Relaxed structures: Cmce FeSi2(110) on I4/mcm SrS2(100)

1 cell of FeSi2(110) on 1 of SrS2(100), with [1-10] along [010]; the film is strained by −1.4% and −2.0% in the plane and +1.4% along its normal. The learned potential PET-MAD placed the film on the substrate, for up to three pairs of terminations. DFT then relaxed up to 6 Å on each side of the interface, with the rest of the substrate held and the rest of the film rigid, and the same atoms of each slab alone.

The interface (32 Fe, 24 S, 64 Si and 12 Sr atoms), relaxed in r2SCAN+rVV10:
132
Lattice="6.1029 0 0 0 7.6353 0 0 0 56" pbc="T T F"
S 0.892 0 7.219
S 5.217 3.818 7.22
Sr 3.053 1.91 8.115
Sr 3.056 5.727 8.114
S 5.442 0 8.65
S 0.667 3.82 8.654
S 2.351 0.002 10.336
S 3.755 3.818 10.337
Sr 0.003 1.909 11.033
Sr 0 5.726 11.034
S 3.831 0.003 11.839
S 2.275 3.819 11.839
S 0.743 0 13.37
S 5.359 3.818 13.37
Sr 3.051 1.909 14.113
Sr 3.051 5.727 14.113
S 5.359 0 14.857
S 0.743 3.818 14.857
S 2.308 0 16.421
S 3.795 3.818 16.421
Sr 0 1.909 17.165
Sr 0 5.727 17.165
S 3.795 0 17.908
S 2.308 3.818 17.908
S 5.378 3.817 19.483
S 0.783 7.627 19.453
Sr 3.04 5.695 20.213
Sr 3.076 1.927 20.273
S 5.285 7.585 20.822
S 0.81 3.829 20.934
S 2.308 7.594 22.546
S 4.018 3.618 22.891
Sr 6.095 1.764 23.014
Sr 5.901 5.786 23.12
S 3.84 0.051 24.21
S 1.458 3.809 24.213
Si 3.68 3.363 25.278
Si 0.282 0.713 25.9
Si 0.438 4.601 25.878
Si 3.137 6.569 25.988
Fe 4.052 1.201 26.161
Fe 1.592 2.589 26.199
Fe 4.576 4.963 26.742
Si 5.435 2.825 26.944
Fe 1.02 6.446 26.912
Si 2.416 4.538 27.217
Si 2.189 0.751 27.413
Si 5.005 7.066 27.492
Si 1.281 2.832 28.526
Si 4.199 1.518 28.617
Si 3.978 5.344 28.916
Si 0.846 7.04 29.074
Fe 5.316 3.497 29.188
Fe 1.737 4.937 29.371
Fe 2.268 1.123 29.758
Fe 4.763 7.341 29.895
Si 3.134 3.217 30.059
Si 0.03 1.504 30.206
Si 5.899 5.319 30.489
Si 2.699 6.669 30.591
Si 5.054 3.2 31.583
Si 1.863 4.563 31.688
Si 1.639 0.764 31.96
Si 4.625 6.681 32.103
Fe 2.993 2.578 32.28
Fe 5.514 1.13 32.415
Fe 6.02 4.951 32.81
Fe 2.432 6.395 32.946
Si 0.802 2.866 33.123
Si 3.788 4.58 33.268
Si 3.568 0.749 33.538
Si 0.374 7.016 33.644
Si 2.727 2.838 34.651
Si 5.639 1.478 34.75
Si 5.411 5.275 35.028
Si 2.3 6.993 35.167
Fe 0.666 3.464 35.348
Fe 3.182 4.908 35.488
Fe 3.694 1.087 35.873
Fe 0.105 7.282 36.011
Si 4.576 3.172 36.194
Si 1.463 1.46 36.335
Si 1.239 5.292 36.606
Si 4.144 6.657 36.714
Si 0.399 3.2 37.718
Si 3.31 4.563 37.823
Si 3.087 0.764 38.094
Si 6.073 6.681 38.237
Fe 4.441 2.578 38.415
Fe 0.859 1.13 38.55
Fe 1.365 4.951 38.945
Fe 3.88 6.395 39.081
Si 2.25 2.866 39.257
Si 5.235 4.58 39.402
Si 5.016 0.749 39.672
Si 1.821 7.016 39.779
Si 4.175 2.838 40.785
Si 0.984 1.478 40.885
Si 0.756 5.275 41.162
Si 3.748 6.993 41.302
Fe 2.114 3.464 41.483
Fe 4.629 4.908 41.622
Fe 5.142 1.087 42.008
Fe 1.553 7.282 42.146
Si 6.024 3.172 42.328
Si 2.911 1.46 42.47
Si 2.687 5.292 42.74
Si 5.592 6.657 42.849
Si 1.846 3.2 43.853
Si 4.758 4.545 43.933
Si 4.531 0.744 44.22
Si 1.422 6.672 44.357
Fe 5.889 2.55 44.52
Fe 2.31 1.125 44.66
Fe 2.815 4.947 45.036
Fe 5.323 6.37 45.182
Si 3.712 2.853 45.372
Si 0.581 4.555 45.514
Si 0.374 0.725 45.79
Si 3.267 7.025 45.898
Si 5.658 2.795 46.899
Si 2.465 1.511 47.017
Si 2.22 5.232 47.253
Si 5.197 7.003 47.436
Fe 3.607 3.439 47.578
Fe 6.081 4.879 47.7
Fe 0.515 1.066 48.059
Fe 3.026 7.26 48.184
Si 1.407 3.19 48.459
Si 4.396 1.467 48.591
Si 4.112 5.315 48.765
Si 0.999 6.604 48.808

The strained slab of Cmce FeSi2(110) alone (32 Fe and 64 Si atoms), relaxed in r2SCAN+rVV10:
96
Lattice="6.1029 0 0 0 7.6353 0 0 0 38.4" pbc="T T F"
Si 3.599 3.281 7.594
Si 0.493 4.534 7.652
Si 0.176 0.717 7.824
Si 3.142 6.678 7.971
Fe 1.576 2.558 8.163
Fe 4.053 1.171 8.33
Fe 4.614 4.981 8.684
Fe 0.98 6.396 8.84
Si 5.498 2.846 8.942
Si 2.38 4.624 9.134
Si 2.116 0.709 9.383
Si 5.022 7.066 9.503
Si 1.302 2.833 10.492
Si 4.204 1.509 10.61
Si 3.989 5.327 10.878
Si 0.855 7.018 11.035
Fe 5.34 3.498 11.181
Fe 1.751 4.919 11.333
Fe 2.267 1.111 11.734
Fe 4.781 7.322 11.889
Si 3.15 3.206 12.03
Si 0.04 1.494 12.182
Si 5.913 5.312 12.47
Si 2.709 6.658 12.562
Si 5.065 3.191 13.561
Si 1.874 4.553 13.666
Si 1.65 0.755 13.938
Si 4.637 6.672 14.08
Fe 3.004 2.568 14.258
Fe 5.526 1.12 14.393
Fe 6.032 4.941 14.788
Fe 2.443 6.385 14.924
Si 0.814 2.856 15.1
Si 3.799 4.57 15.245
Si 3.579 0.739 15.516
Si 0.385 7.006 15.622
Si 2.739 2.829 16.628
Si 5.65 1.468 16.728
Si 5.422 5.265 17.005
Si 2.311 6.983 17.145
Fe 0.677 3.454 17.326
Fe 3.193 4.899 17.465
Fe 3.705 1.077 17.851
Fe 0.117 7.272 17.989
Si 4.588 3.162 18.172
Si 1.475 1.45 18.313
Si 1.251 5.282 18.583
Si 4.156 6.648 18.692
Si 0.41 3.191 19.696
Si 3.321 4.553 19.801
Si 3.098 0.755 20.072
Si 6.084 6.672 20.215
Fe 4.452 2.568 20.392
Fe 0.87 1.12 20.528
Fe 1.376 4.941 20.923
Fe 3.891 6.385 21.059
Si 2.261 2.856 21.235
Si 5.246 4.57 21.38
Si 5.027 0.739 21.65
Si 1.833 7.006 21.757
Si 4.186 2.829 22.763
Si 0.995 1.468 22.863
Si 0.767 5.265 23.14
Si 3.759 6.983 23.28
Fe 2.125 3.454 23.461
Fe 4.64 4.899 23.6
Fe 5.153 1.077 23.986
Fe 1.564 7.272 24.124
Si 6.035 3.162 24.306
Si 2.922 1.45 24.448
Si 2.698 5.282 24.718
Si 5.603 6.648 24.827
Si 1.857 3.191 25.831
Si 4.769 4.535 25.911
Si 4.542 0.735 26.197
Si 1.434 6.663 26.334
Fe 5.9 2.54 26.497
Fe 2.321 1.115 26.637
Fe 2.827 4.938 27.014
Fe 5.334 6.361 27.16
Si 3.723 2.844 27.35
Si 0.593 4.545 27.492
Si 0.385 0.715 27.768
Si 3.278 7.015 27.876
Si 5.669 2.785 28.877
Si 2.476 1.502 28.995
Si 2.231 5.222 29.231
Si 5.208 6.993 29.414
Fe 3.618 3.429 29.555
Fe 6.092 4.869 29.677
Fe 0.527 1.057 30.037
Fe 3.037 7.251 30.162
Si 1.418 3.181 30.437
Si 4.407 1.458 30.569
Si 4.123 5.306 30.742
Si 1.01 6.594 30.786
